Relaxed structures: P63/mmc Hf2S(10-10) on Pm-3m TlBr(110)

3 cells of Hf2S(10-10) on 5 of TlBr(110), with [1-210] along [1-1-2]; the film is strained by −2.6% and −4.1% in the plane and +2.6% along its normal. The learned potential PET-MAD placed the film on the substrate, for up to three pairs of terminations. DFT then relaxed up to 6 Å on each side of the interface, with the rest of the substrate held and the rest of the film rigid, and the same atoms of each slab alone.

The interface (35 Br, 48 Hf, 24 S and 35 Tl atoms), relaxed in r2SCAN+rVV10:
142
Lattice="-7.9045 5.5893 0 -3.9523 -11.1787 0 0 0 44.8" pbc="T T F"
Br -5.946 -8.376 6.932
Tl -7.921 -5.595 6.926
Tl -3.969 -5.595 6.926
Br -9.898 -2.787 6.932
Br -5.946 -2.787 6.932
Br -1.994 -2.787 6.932
Tl -7.921 -0.006 6.926
Tl -3.969 -0.005 6.926
Tl -0.016 -0.005 6.926
Br -5.946 2.802 6.932
Tl -3.958 -8.381 9.678
Br -9.891 -5.585 9.669
Br -5.939 -5.585 9.669
Br -1.987 -5.585 9.669
Tl -7.91 -2.792 9.678
Tl -3.958 -2.792 9.678
Br -5.939 0.004 9.669
Br -1.987 0.004 9.669
Tl -7.91 2.797 9.678
Tl -3.958 2.797 9.678
Br -5.928 -8.384 12.549
Tl -7.904 -5.589 12.549
Tl -3.952 -5.589 12.549
Br -9.881 -2.795 12.549
Br -5.928 -2.795 12.549
Br -1.976 -2.795 12.549
Tl -7.904 0 12.549
Tl -3.952 0 12.549
Tl 0 0 12.549
Br -5.928 2.795 12.549
Tl -3.952 -8.384 15.344
Br -9.881 -5.589 15.344
Br -5.928 -5.589 15.344
Br -1.976 -5.589 15.344
Tl -7.904 -2.795 15.344
Tl -3.952 -2.795 15.344
Br -5.928 0 15.344
Br -1.976 0 15.344
Tl -7.904 2.795 15.344
Tl -3.952 2.795 15.344
Br -5.928 -8.384 18.139
Tl -7.904 -5.589 18.139
Tl -3.952 -5.589 18.139
Br -9.881 -2.795 18.139
Br -5.928 -2.795 18.139
Br -1.976 -2.795 18.139
Tl -7.904 0 18.139
Tl -3.952 0 18.139
Tl 0 0 18.139
Br -5.928 2.795 18.139
Br -5.936 0.113 20.749
Tl -4.012 -8.755 20.799
Br -9.865 -0.038 20.779
Br -9.895 -5.68 20.862
Br -6.031 -5.518 20.924
Tl -3.956 -2.717 20.876
Tl -7.975 2.917 20.872
Tl -8.034 -3.047 21.044
Br -2.02 -0.009 21.029
Tl -4.04 2.781 21.302
Tl -3.883 -6.211 23.135
Tl -7.639 -0.248 23.286
Br -1.86 -3.466 23.838
Br -4.861 -1.626 23.78
Br -10.328 -3.682 23.967
Tl -8.108 -6.673 24.566
Tl -2.248 -0.595 24.851
Tl -5.455 1.506 25.101
Br -5.609 -8.699 25.566
S -4.822 -4.465 25.588
S -7.423 -2.542 25.61
Br -7.087 4.221 25.564
S -10.052 -0.69 25.68
Hf -9.729 -3.078 26.531
Hf -5.08 -2.018 26.527
Hf -2.435 -3.888 26.56
Hf -4.47 -6.631 26.769
Hf -7.065 -4.816 26.77
Hf -7.756 -0.232 26.757
Hf -7.167 -7.665 27.716
Hf -9.737 -5.805 27.665
Hf -7.743 2.607 27.676
Hf -4.403 -9.523 27.912
Hf -2.51 -1.16 27.862
Hf -5.139 0.687 27.887
S -3.439 -5.289 28.633
S -6.079 -3.439 28.624
S -8.751 -1.629 28.622
S -2.812 1.205 28.805
S -5.462 3.067 28.811
S -8.078 4.916 28.815
Hf -3.111 -7.639 29.711
Hf -5.764 -5.798 29.674
Hf -8.416 -3.935 29.672
Hf -3.808 -2.998 29.705
Hf -6.436 -1.158 29.717
Hf -9.048 0.732 29.675
Hf -8.408 -6.725 30.748
Hf -5.77 -8.592 30.767
Hf -11.027 -4.87 30.77
Hf -1.152 -2.077 30.768
Hf -3.795 -0.201 30.788
Hf -6.435 1.664 30.775
S -4.779 -4.399 31.658
S -7.414 -2.536 31.658
S -10.049 -0.673 31.658
S -1.487 0.261 31.803
S -4.122 2.124 31.803
S -6.757 3.987 31.803
Hf -4.435 -6.707 32.701
Hf -7.07 -4.844 32.701
Hf -2.489 -3.953 32.702
Hf -9.705 -2.981 32.701
Hf -5.124 -2.09 32.702
Hf -7.758 -0.227 32.702
Hf -4.456 -9.525 33.747
Hf -7.091 -7.662 33.747
Hf -9.726 -5.799 33.747
Hf -2.475 -1.133 33.751
Hf -5.109 0.73 33.751
Hf -7.744 2.593 33.751
S -3.458 -5.335 34.679
S -6.093 -3.472 34.679
S -8.728 -1.609 34.679
S -2.805 1.193 34.776
S -5.44 3.057 34.776
S -8.075 4.92 34.776
Hf -3.162 -7.705 35.649
Hf -5.797 -5.842 35.649
Hf -8.432 -3.978 35.649
Hf -3.761 -2.965 35.654
Hf -6.396 -1.101 35.654
Hf -9.031 0.762 35.654
Hf -5.797 -8.625 36.714
Hf -8.432 -6.762 36.714
Hf -11.067 -4.898 36.714
Hf -1.13 -2.037 36.709
Hf -3.765 -0.174 36.709
Hf -6.4 1.689 36.709
S -1.488 0.257 37.906
S -4.123 2.12 37.906
S -6.758 3.983 37.906

The strained slab of P63/mmc Hf2S(10-10) alone (48 Hf and 24 S atoms), relaxed in r2SCAN+rVV10:
72
Lattice="-7.9045 5.5893 0 -3.9523 -11.1787 0 0 0 25.6" pbc="T T F"
S -4.781 -4.414 6.645
S -7.416 -2.551 6.645
S -10.05 -0.687 6.645
Hf -4.43 -6.713 7.798
Hf -7.065 -4.85 7.798
Hf -2.497 -3.977 7.798
Hf -9.7 -2.987 7.798
Hf -5.131 -2.113 7.798
Hf -7.766 -0.25 7.798
Hf -4.447 -9.53 8.836
Hf -7.081 -7.666 8.836
Hf -9.716 -5.803 8.836
Hf -2.48 -1.161 8.836
Hf -5.115 0.702 8.836
Hf -7.75 2.566 8.836
S -3.463 -5.345 9.716
S -6.098 -3.481 9.716
S -8.733 -1.618 9.716
S -2.805 1.176 9.882
S -5.44 3.039 9.882
S -8.075 4.902 9.882
Hf -3.137 -7.678 10.778
Hf -5.772 -5.815 10.778
Hf -8.407 -3.952 10.778
Hf -3.789 -3.011 10.778
Hf -6.424 -1.148 10.778
Hf -9.059 0.715 10.778
Hf -5.777 -8.614 11.838
Hf -8.412 -6.751 11.838
Hf -11.047 -4.888 11.838
Hf -1.15 -2.075 11.839
Hf -3.785 -0.212 11.839
Hf -6.42 1.651 11.839
S -4.779 -4.414 12.727
S -7.414 -2.551 12.727
S -10.049 -0.688 12.727
S -1.487 0.246 12.873
S -4.122 2.109 12.873
S -6.757 3.972 12.873
Hf -4.435 -6.722 13.77
Hf -7.07 -4.859 13.77
Hf -2.489 -3.968 13.771
Hf -9.705 -2.996 13.77
Hf -5.124 -2.105 13.771
Hf -7.759 -0.242 13.771
Hf -4.456 -9.54 14.816
Hf -7.091 -7.677 14.816
Hf -9.726 -5.814 14.816
Hf -2.475 -1.148 14.82
Hf -5.11 0.715 14.82
Hf -7.744 2.578 14.82
S -3.458 -5.35 15.748
S -6.093 -3.487 15.748
S -8.728 -1.624 15.748
S -2.805 1.178 15.846
S -5.44 3.042 15.846
S -8.075 4.905 15.846
Hf -3.163 -7.72 16.718
Hf -5.797 -5.857 16.718
Hf -8.432 -3.994 16.718
Hf -3.761 -2.98 16.723
Hf -6.396 -1.116 16.723
Hf -9.031 0.747 16.723
Hf -5.797 -8.64 17.784
Hf -8.432 -6.777 17.784
Hf -11.067 -4.913 17.784
Hf -1.131 -2.052 17.778
Hf -3.765 -0.189 17.778
Hf -6.4 1.675 17.778
S -1.488 0.242 18.975
S -4.123 2.105 18.975
S -6.758 3.968 18.975
